Relaxed structures from a DFT study of these cases:
- S in place of one Mo atom 0.6 Å below the Si-terminated Mo3Si(110) surface
- S in place of one Mo atom 1.5 Å below the Si-terminated Mo3Si(110) surface
- S in place of one Mo atom 2.4 Å below the Si-terminated Mo3Si(110) surface
- S in place of one Mo atom 4.1 Å below the Si-terminated Mo3Si(110) surface

They can include metastable forms, forms that only their symmetry keeps from distorting, and reference structures, such as a clean host or a free molecule. Many lattices were held, and may come from another functional. Learned potentials proposed many of the starting structures, and made any amorphous part.

A slab (35 Mo, 1 S and 16 Si atoms), relaxed in rev-vdW-DF2 with the first 16 atoms held:
52
Lattice="8.4742 0 0 -2.8247 7.9895 0 0 0 23.9" pbc="T T F"
Si 0 0 5.5
Si 4.237 0 5.5
Si -1.412 3.995 5.5
Si 2.825 3.995 5.5
Mo 6.356 1.498 6.365
Mo 0.706 2.497 6.365
Mo 0.706 5.493 6.365
Mo 3.531 6.491 6.365
Mo 2.119 0 7.23
Mo 3.531 1.997 7.23
Mo 4.943 3.995 7.23
Mo -2.119 5.992 7.23
Mo 7.768 0.499 8.095
Mo -0.706 3.495 8.095
Mo 2.119 4.494 8.095
Mo 2.119 7.49 8.095
Si 1.41 2.007 8.926
Si 5.65 1.997 8.949
Si -0.004 5.995 8.923
Si 4.227 5.991 8.926
Mo 3.514 0.524 9.827
Mo 3.552 3.48 9.838
Mo 6.327 4.502 9.827
Mo -2.107 7.483 9.844
Mo -0.697 1.991 10.656
Mo 0.697 4.007 10.667
Mo 2.104 5.996 10.667
Mo 3.54 7.983 10.656
Mo 2.107 1.513 11.538
Mo 4.926 5.499 11.538
Mo -0.698 6.485 11.548
Mo 4.986 2.467 11.609
Si 4.233 0.028 12.398
Si 2.816 4.001 12.405
Si 7.034 3.989 12.398
Si -2.821 7.987 12.44
Mo 6.467 1.42 13.325
Mo 0.595 2.539 13.255
Mo 0.779 5.441 13.277
Mo 3.455 6.582 13.256
Mo 2.153 0.012 14.074
Mo 3.514 2.02 14.111
Mo 4.917 4.004 14.112
Mo 6.357 5.957 14.074
Mo -0.818 3.525 15.033
Mo 2.055 7.587 15.032
Mo 2.195 4.44 15.052
Si 5.693 1.968 15.649
Si 1.312 2.096 15.593
Si 4.111 6.054 15.593
Si 0.101 5.923 15.711
S -1.698 7.194 16.184

A slab (35 Mo, 1 S and 16 Si atoms), relaxed in rev-vdW-DF2 with the first 16 atoms held:
52
Lattice="8.4742 0 0 -2.8247 7.9895 0 0 0 23.9" pbc="T T F"
Si 0 0 5.5
Si 4.237 0 5.5
Si -1.412 3.995 5.5
Si 2.825 3.995 5.5
Mo 6.356 1.498 6.365
Mo 0.706 2.497 6.365
Mo 0.706 5.493 6.365
Mo 3.531 6.491 6.365
Mo 2.119 0 7.23
Mo 3.531 1.997 7.23
Mo 4.943 3.995 7.23
Mo -2.119 5.992 7.23
Mo 7.768 0.499 8.095
Mo -0.706 3.495 8.095
Mo 2.119 4.494 8.095
Mo 2.119 7.49 8.095
Si 1.409 2.003 8.931
Si 5.651 1.996 8.943
Si -0.001 5.993 8.928
Si 4.23 5.993 8.931
Mo 3.515 0.511 9.829
Mo 3.563 3.473 9.83
Mo 6.339 4.505 9.829
Mo -2.109 7.483 9.836
Mo 6.352 0.009 10.678
Mo 7.759 1.998 10.678
Mo 0.704 3.995 10.656
Mo 2.118 5.994 10.656
Mo 2.108 1.502 11.535
Mo 4.936 5.501 11.535
Mo -0.708 6.493 11.535
Mo 4.978 2.472 11.593
Si 4.238 0.005 12.409
Si 8.449 0.018 12.445
Si 2.815 4.002 12.369
Si 7.057 3.993 12.409
Mo 0.791 5.433 13.245
Mo 0.62 2.556 13.253
Mo 3.447 6.553 13.253
Mo 6.471 1.416 13.411
Mo 3.492 2.008 14.045
Mo 4.92 4.028 14.045
Mo -2.071 5.983 14.099
Mo -0.682 7.948 14.099
Mo 2.201 4.437 15.018
Mo -0.784 3.495 15.084
Mo 2.094 7.564 15.084
Si 1.399 2.065 15.595
Si 0.09 5.928 15.638
Si 4.17 5.982 15.595
S 7.085 0.982 15.747
Si 5.299 2.245 15.784

A slab (35 Mo, 1 S and 16 Si atoms), relaxed in rev-vdW-DF2 with the first 16 atoms held:
52
Lattice="8.4742 0 0 -2.8247 7.9895 0 0 0 23.9" pbc="T T F"
Si 0 0 5.5
Si 4.237 0 5.5
Si -1.412 3.995 5.5
Si 2.825 3.995 5.5
Mo 6.356 1.498 6.365
Mo 0.706 2.497 6.365
Mo 0.706 5.493 6.365
Mo 3.531 6.491 6.365
Mo 2.119 0 7.23
Mo 3.531 1.997 7.23
Mo 4.943 3.995 7.23
Mo -2.119 5.992 7.23
Mo 7.768 0.499 8.095
Mo -0.706 3.495 8.095
Mo 2.119 4.494 8.095
Mo 2.119 7.49 8.095
Si 1.411 2.002 8.928
Si 5.648 1.999 8.946
Si -0.002 5.992 8.929
Si 4.233 5.988 8.933
Mo 3.516 0.511 9.835
Mo 3.551 3.478 9.835
Mo 6.337 4.504 9.834
Mo -2.11 7.48 9.837
Mo -0.706 1.995 10.657
Mo 0.708 3.995 10.66
Mo 2.119 5.988 10.657
Mo 3.53 7.988 10.662
Mo 2.105 1.498 11.539
Mo 4.924 5.507 11.549
Mo -0.706 6.481 11.535
Mo 4.986 2.472 11.607
Si 4.237 0.01 12.405
Si 8.449 0.009 12.434
Si 2.831 3.99 12.406
Si 7.044 4 12.404
Mo 0.599 2.543 13.239
Mo 0.802 5.442 13.243
Mo 3.449 6.576 13.272
Mo 6.438 1.412 13.354
Mo 3.509 2.018 14.107
Mo 4.929 3.99 14.105
Mo -2.094 5.995 14.108
Mo -0.681 7.954 14.09
Mo -0.78 3.549 15.036
Mo 2.197 4.424 15.044
Mo 1.969 7.629 15.113
Si 1.309 2.047 15.587
Si 0.078 5.935 15.634
Si 4.157 5.994 15.573
Si 5.693 2.061 15.687
S 5.578 0.492 17.169

A slab (35 Mo, 1 S and 16 Si atoms), relaxed in rev-vdW-DF2 with the first 16 atoms held:
52
Lattice="8.4742 0 0 -2.8247 7.9895 0 0 0 23.9" pbc="T T F"
Si 0 0 5.5
Si 4.237 0 5.5
Si -1.412 3.995 5.5
Si 2.825 3.995 5.5
Mo 6.356 1.498 6.365
Mo 0.706 2.497 6.365
Mo 0.706 5.493 6.365
Mo 3.531 6.491 6.365
Mo 2.119 0 7.23
Mo 3.531 1.997 7.23
Mo 4.943 3.995 7.23
Mo -2.119 5.992 7.23
Mo 7.768 0.499 8.095
Mo -0.706 3.495 8.095
Mo 2.119 4.494 8.095
Mo 2.119 7.49 8.095
Si 1.412 2.003 8.932
Si 5.655 2 8.935
Si 0 5.986 8.932
Si 4.231 5.99 8.935
Mo 3.515 0.511 9.831
Mo 3.549 3.485 9.829
Mo 6.337 4.504 9.829
Mo -2.103 7.479 9.831
Mo 6.356 0 10.659
Mo -0.696 1.989 10.674
Mo 0.706 3.995 10.685
Mo 2.109 6.001 10.674
Mo 4.955 2.485 11.546
Mo 4.932 5.504 11.546
Mo 2.14 1.508 11.551
Mo -0.728 6.481 11.551
Si 4.212 0.036 12.449
Si 2.89 4.023 12.442
Si 6.996 3.967 12.442
Si -2.8 7.953 12.449
Mo 6.466 1.423 13.249
Mo 3.421 6.567 13.249
Mo 0.652 2.562 13.25
Mo 0.76 5.427 13.25
Mo 2.119 0 14.077
Mo 3.669 2.18 14.099
Mo 6.217 5.809 14.099
Mo 7.918 0.465 15.068
Mo -0.707 3.5 15.055
Mo 2.119 4.49 15.055
Mo 1.969 7.524 15.068
S 4.944 3.995 15.348
Si 1.462 2.018 15.605
Si -0.049 5.972 15.605
Si 5.796 1.776 15.657
Si 4.091 6.213 15.657

A slab (35 Mo, 1 S and 16 Si atoms), relaxed in rev-vdW-DF2 with the first 16 atoms held:
52
Lattice="8.4742 0 0 -2.8247 7.9895 0 0 0 23.9" pbc="T T F"
Si 0 0 5.5
Si 4.237 0 5.5
Si -1.412 3.995 5.5
Si 2.825 3.995 5.5
Mo 6.356 1.498 6.365
Mo 0.706 2.497 6.365
Mo 0.706 5.493 6.365
Mo 3.531 6.491 6.365
Mo 2.119 0 7.23
Mo 3.531 1.997 7.23
Mo 4.943 3.995 7.23
Mo -2.119 5.992 7.23
Mo 7.768 0.499 8.095
Mo -0.706 3.495 8.095
Mo 2.119 4.494 8.095
Mo 2.119 7.49 8.095
Si 1.423 2.011 8.933
Si 0.006 5.998 8.929
Si 4.213 5.986 8.931
Si 5.635 2.007 8.958
Mo 3.519 0.522 9.841
Mo 6.326 4.518 9.808
Mo -2.105 7.487 9.807
Mo 3.568 3.464 9.882
Mo 7.762 1.994 10.614
Mo 0.697 4.002 10.646
Mo 3.523 7.983 10.642
Mo 2.091 6 10.677
Mo 4.901 5.502 11.537
Mo -0.717 6.559 11.548
Mo 2.081 1.518 11.559
Mo 5.028 2.412 11.678
Si -1.402 4.191 12.292
Si 2.803 3.977 12.4
Si 5.564 7.987 12.381
Si 4.242 0.04 12.455
Mo 0.524 2.588 13.241
Mo 0.753 5.447 13.272
Mo 3.392 6.512 13.277
S 6.592 2.006 13.502
Mo 2.028 0 14.105
Mo 3.37 2.015 14.144
Mo 4.859 3.991 14.132
Mo 6.272 5.986 14.11
Mo 7.693 0.45 14.876
Mo -0.859 3.598 15.11
Mo 2.103 4.436 15.099
Mo 1.957 7.494 15.072
Si 1.193 2.028 15.634
Si -0.015 5.954 15.648
Si 5.572 1.913 15.664
Si 4.106 6.052 15.658

A slab (35 Mo, 1 S and 16 Si atoms), relaxed in rev-vdW-DF2 with the first 16 atoms held:
52
Lattice="8.4742 0 0 -2.8247 7.9895 0 0 0 23.9" pbc="T T F"
Si 0 0 5.5
Si 4.237 0 5.5
Si -1.412 3.995 5.5
Si 2.825 3.995 5.5
Mo 6.356 1.498 6.365
Mo 0.706 2.497 6.365
Mo 0.706 5.493 6.365
Mo 3.531 6.491 6.365
Mo 2.119 0 7.23
Mo 3.531 1.997 7.23
Mo 4.943 3.995 7.23
Mo -2.119 5.992 7.23
Mo 7.768 0.499 8.095
Mo -0.706 3.495 8.095
Mo 2.119 4.494 8.095
Mo 2.119 7.49 8.095
Si 1.415 2.014 8.934
Si -0.004 5.995 8.929
Si 4.222 5.984 8.934
Si 5.635 2.007 8.955
Mo 3.509 0.515 9.82
Mo 6.334 4.509 9.82
Mo -2.121 7.492 9.821
Mo 3.568 3.469 9.886
Mo 6.337 0.005 10.644
Mo 7.757 2.013 10.644
Mo 0.695 4.012 10.654
Mo 2.099 5.997 10.654
Mo 2.1 1.515 11.54
Mo 4.922 5.505 11.54
Mo -0.751 6.523 11.549
Mo 5.034 2.433 11.665
Si 8.349 0.089 12.399
Si -1.416 4.047 12.38
Si 2.819 3.999 12.4
Si 1.362 7.975 12.379
Mo 0.624 2.611 13.235
Mo 3.397 6.532 13.234
Mo 0.759 5.456 13.251
S 5.992 1.751 13.841
Mo 2.052 0.05 14.091
Mo 3.419 2.049 14.14
Mo 4.859 4.083 14.14
Mo 6.287 6.039 14.091
Mo 7.753 0.511 14.834
Mo -0.857 3.588 15.015
Mo 1.982 7.604 15.014
Mo 2.128 4.489 15.093
Si 1.222 2.068 15.639
Si 0.015 5.982 15.612
Si 4.107 6.149 15.638
Si 5.468 2.127 16.026

A slab (35 Mo, 1 S and 16 Si atoms), relaxed in rev-vdW-DF2 with the first 16 atoms held:
52
Lattice="8.4742 0 0 -2.8247 7.9895 0 0 0 23.9" pbc="T T F"
Si 0 0 5.5
Si 4.237 0 5.5
Si -1.412 3.995 5.5
Si 2.825 3.995 5.5
Mo 6.356 1.498 6.365
Mo 0.706 2.497 6.365
Mo 0.706 5.493 6.365
Mo 3.531 6.491 6.365
Mo 2.119 0 7.23
Mo 3.531 1.997 7.23
Mo 4.943 3.995 7.23
Mo -2.119 5.992 7.23
Mo 7.768 0.499 8.095
Mo -0.706 3.495 8.095
Mo 2.119 4.494 8.095
Mo 2.119 7.49 8.095
Si 1.421 2.039 8.934
Si 5.631 1.979 8.899
Si 0.004 5.998 8.92
Si 4.21 5.969 8.928
Mo 3.478 0.538 9.809
Mo 6.344 4.542 9.829
Mo -2.114 7.495 9.811
Mo 3.605 3.447 9.932
Mo 6.354 0.009 10.634
Mo -0.709 2.003 10.638
Mo 0.673 4.03 10.662
Mo 2.087 6.029 10.659
Mo 2.061 1.545 11.528
Mo 4.901 5.593 11.545
Mo -0.719 6.581 11.538
S 5.247 3.117 11.597
Si 8.401 0.086 12.416
Si 4.206 0.151 12.365
Si 2.716 4.03 12.428
Si -1.253 4.215 12.492
Mo 6.271 1.563 13.108
Mo 3.394 6.633 13.244
Mo 0.569 2.617 13.262
Mo 0.798 5.574 13.288
Mo 2.058 0.08 14.089
Mo 4.852 4.096 14.058
Mo 6.295 6.09 14.111
Mo 3.412 2.087 14.156
Mo 7.74 0.565 15.004
Mo -0.816 3.636 15.059
Mo 2.127 4.538 15.101
Mo 1.988 7.645 15.055
Si 5.663 2.056 15.526
Si 1.266 2.112 15.648
Si 4.111 6.139 15.622
Si 0.004 6.049 15.652

A slab (35 Mo, 1 S and 16 Si atoms), relaxed in rev-vdW-DF2 with the first 16 atoms held:
52
Lattice="8.4742 0 0 -2.8247 7.9895 0 0 0 23.9" pbc="T T F"
Si 0 0 5.5
Si 4.237 0 5.5
Si -1.412 3.995 5.5
Si 2.825 3.995 5.5
Mo 6.356 1.498 6.365
Mo 0.706 2.497 6.365
Mo 0.706 5.493 6.365
Mo 3.531 6.491 6.365
Mo 2.119 0 7.23
Mo 3.531 1.997 7.23
Mo 4.943 3.995 7.23
Mo -2.119 5.992 7.23
Mo 7.768 0.499 8.095
Mo -0.706 3.495 8.095
Mo 2.119 4.494 8.095
Mo 2.119 7.49 8.095
Si 1.426 2.04 8.929
Si -0.005 5.994 8.908
Si 4.201 5.966 8.927
Si 5.635 2.009 8.975
Mo 3.473 0.505 9.804
Mo 6.327 4.548 9.805
Mo -2.122 7.494 9.801
Mo 3.625 3.43 9.932
Mo -0.703 1.996 10.644
Mo 0.658 4.03 10.645
Mo 2.069 6.025 10.643
Mo 3.532 7.987 10.644
Mo 2.073 1.531 11.529
Mo 4.896 5.535 11.521
Mo -0.765 6.529 11.522
S 4.524 2.73 11.99
Si 8.39 0.059 12.406
Si 7.037 4.049 12.364
Si 1.348 7.972 12.371
Si 2.598 4.162 12.465
Mo 6.273 1.557 13.08
Mo 0.547 2.597 13.237
Mo 3.381 6.604 13.237
Mo 0.662 5.515 13.297
Mo 2.014 0.061 14.087
Mo 3.404 2.054 14.103
Mo 4.844 4.083 14.083
Mo 6.259 6.062 14.083
Mo 7.729 0.52 15.007
Mo -0.866 3.611 15.031
Mo 1.954 7.591 15.033
Mo 2.077 4.52 15.106
Si 5.644 1.995 15.513
Si 1.232 2.097 15.625
Si 4.083 6.113 15.621
Si -0.049 6.021 15.665
